Relaxed structures: R-3m Sb(0001) on Fm-3m ScS(100)

5 cells of Sb(0001) on 6 of ScS(100), with [10-10] along [011]; the film is strained by +2.0% and −1.8% in the plane and −0.1% along its normal. The learned potential PET-MAD placed the film on the substrate, for up to three pairs of terminations. DFT then relaxed up to 6 Å on each side of the interface, with the rest of the substrate held and the rest of the film rigid, and the same atoms of each slab alone.

The interface (S30Sb40Sc30), relaxed in r2SCAN+rVV10:
100
Lattice="-7.3609 0 0 -3.6805 -11.0414 0 0 0 40.32" pbc="T T F"
S -9.201 -9.206 7.061
S -5.521 -9.206 7.061
S -9.201 -5.526 7.061
S -5.521 -5.526 7.061
S -5.521 -1.845 7.061
S -1.841 -1.845 7.061
Sc -7.361 -7.366 7.367
Sc -3.681 -7.366 7.367
Sc -7.361 -3.686 7.367
Sc -3.681 -3.686 7.367
Sc -7.361 -0.005 7.367
Sc -3.681 -0.005 7.367
Sc -9.2 -9.205 9.746
Sc -5.52 -9.205 9.746
Sc -9.2 -5.525 9.746
Sc -5.52 -5.525 9.746
Sc -5.52 -1.844 9.746
Sc -1.839 -1.844 9.746
S -7.362 -7.366 9.829
S -3.682 -7.366 9.829
S -7.362 -3.685 9.829
S -3.682 -3.685 9.829
S -3.682 -0.005 9.829
S -0.001 -0.005 9.829
S -9.201 -9.201 12.372
S -5.521 -9.201 12.372
Sc -7.361 -7.361 12.372
Sc -3.68 -7.361 12.372
S -5.521 -5.521 12.372
S -1.84 -5.521 12.372
Sc -7.361 -3.68 12.372
Sc -3.68 -3.68 12.372
S -5.521 -1.84 12.372
S -1.84 -1.84 12.372
Sc -3.68 0 12.372
Sc 0 0 12.372
S -7.359 -3.679 14.939
S -3.68 -3.679 14.942
S -7.36 -11.037 14.96
S -3.679 -11.039 14.974
Sc -9.198 -9.199 15.002
Sc -5.52 -9.198 15.002
S -7.361 -7.359 14.973
S -3.679 -7.362 14.962
Sc -5.516 -5.523 14.99
Sc -1.84 -5.52 14.987
Sc -5.515 -1.836 14.988
Sc -1.841 -1.836 14.987
Sc -7.36 -3.676 17.432
Sc -7.357 -11.01 17.514
Sc -3.676 -7.389 17.519
Sc -7.365 -7.295 17.535
Sc -3.668 -3.678 17.489
Sc -7.372 -0.057 17.537
S -9.203 -9.206 17.602
S -5.524 -9.19 17.604
S -5.498 -5.502 17.588
S -1.859 -5.507 17.579
S -5.499 -1.852 17.586
S -1.861 -1.85 17.579
Sb -7.301 -10.418 20.546
Sb -7.336 -6.144 20.503
Sb -3.568 -3.693 20.516
Sb -7.353 -1.227 20.486
Sb -3.619 -7.999 20.552
Sb -6.173 -3.73 21.75
Sb -9.774 -10.237 22.034
Sb -6.092 -8.226 22.04
Sb -2.425 -1.509 22.039
Sb -2.417 -5.893 22.05
Sb -4.965 -5.862 24.218
Sb -4.955 -1.474 24.235
Sb -4.942 -10.309 24.263
Sb -8.627 -8.084 24.259
Sb -1.255 -3.677 24.259
Sb -7.445 -10.316 25.746
Sb -3.765 -8.108 25.746
Sb -7.445 -5.899 25.746
Sb -3.765 -3.691 25.746
Sb -7.445 -1.483 25.746
Sb -9.88 -10.312 28.003
Sb -6.199 -8.104 28.003
Sb -2.519 -5.895 28.003
Sb -6.199 -3.687 28.003
Sb -2.519 -1.479 28.003
Sb -5.002 -10.315 29.49
Sb -8.683 -8.106 29.49
Sb -5.002 -5.898 29.49
Sb -1.322 -3.69 29.49
Sb -5.002 -1.482 29.49
Sb -7.509 -10.31 31.814
Sb -3.829 -8.102 31.814
Sb -7.509 -5.893 31.814
Sb -3.829 -3.685 31.814
Sb -7.509 -1.477 31.814
Sb -9.993 -10.312 33.313
Sb -6.313 -8.103 33.313
Sb -2.632 -5.895 33.313
Sb -6.313 -3.687 33.313
Sb -2.632 -1.479 33.313

The strained slab of R-3m Sb(0001) alone (Sb40), relaxed in r2SCAN+rVV10:
40
Lattice="-7.3609 0 0 -3.6805 -11.0414 0 0 0 25.92" pbc="T T F"
Sb -7.324 -10.315 6.516
Sb -3.644 -8.106 6.518
Sb -7.323 -5.898 6.514
Sb -3.643 -3.691 6.517
Sb -7.324 -1.481 6.517
Sb -9.808 -10.311 8.033
Sb -6.13 -8.103 8.032
Sb -2.445 -5.895 8.032
Sb -6.128 -3.687 8.032
Sb -2.448 -1.479 8.032
Sb -4.949 -10.311 10.332
Sb -8.629 -8.103 10.333
Sb -4.949 -5.895 10.332
Sb -1.268 -3.686 10.332
Sb -4.949 -1.478 10.332
Sb -7.442 -10.31 11.836
Sb -3.761 -8.102 11.836
Sb -7.442 -5.893 11.836
Sb -3.761 -3.685 11.836
Sb -7.442 -1.477 11.836
Sb -9.876 -10.306 14.094
Sb -6.196 -8.098 14.094
Sb -2.515 -5.889 14.094
Sb -6.196 -3.681 14.094
Sb -2.515 -1.473 14.094
Sb -4.999 -10.309 15.581
Sb -8.679 -8.1 15.581
Sb -4.999 -5.892 15.581
Sb -1.318 -3.684 15.581
Sb -4.999 -1.476 15.581
Sb -7.506 -10.304 17.904
Sb -3.825 -8.096 17.904
Sb -7.506 -5.887 17.904
Sb -3.825 -3.679 17.904
Sb -7.506 -1.471 17.904
Sb -9.99 -10.306 19.404
Sb -6.309 -8.097 19.404
Sb -2.629 -5.889 19.404
Sb -6.309 -3.681 19.404
Sb -2.629 -1.473 19.404
